Relaxed crystal structures

Zr2Be2Tl (Cmmm), relaxed in r2SCAN:
{"group": "Cmmm", "cell": {"a": 3.589, "b": 12.54, "c": 3.784}, "sites": [["Zr", "4i", 0, 0.1444, 0], ["Be", "4j", 0, 0.2947, 0.5], ["Tl", "2c", 0.5, 0, 0.5]]}

Zr2Be2Tl (P4/mbm), relaxed in r2SCAN:
{"group": "P4/mbm", "cell": {"a": 6.488, "c": 3.99}, "sites": [["Zr", "4h", 0.1664, 0.6664, 0.5], ["Be", "4g", 0.3819, 0.8819, 0], ["Tl", "2a", 0, 0, 0]]}

Zr4AsTe5 (R-3m), relaxed in r2SCAN:
{"group": "R-3m", "cell": {"a": 3.994, "c": 61.542}, "sites": [["Zr", "6c", 0, 0, 0.1955], ["Zr", "6c", 0, 0, 0.309], ["As", "3a", 0, 0, 0], ["Te", "3b", 0, 0, 0.5], ["Te", "6c", 0, 0, 0.1093], ["Te", "6c", 0, 0, 0.3869]]}
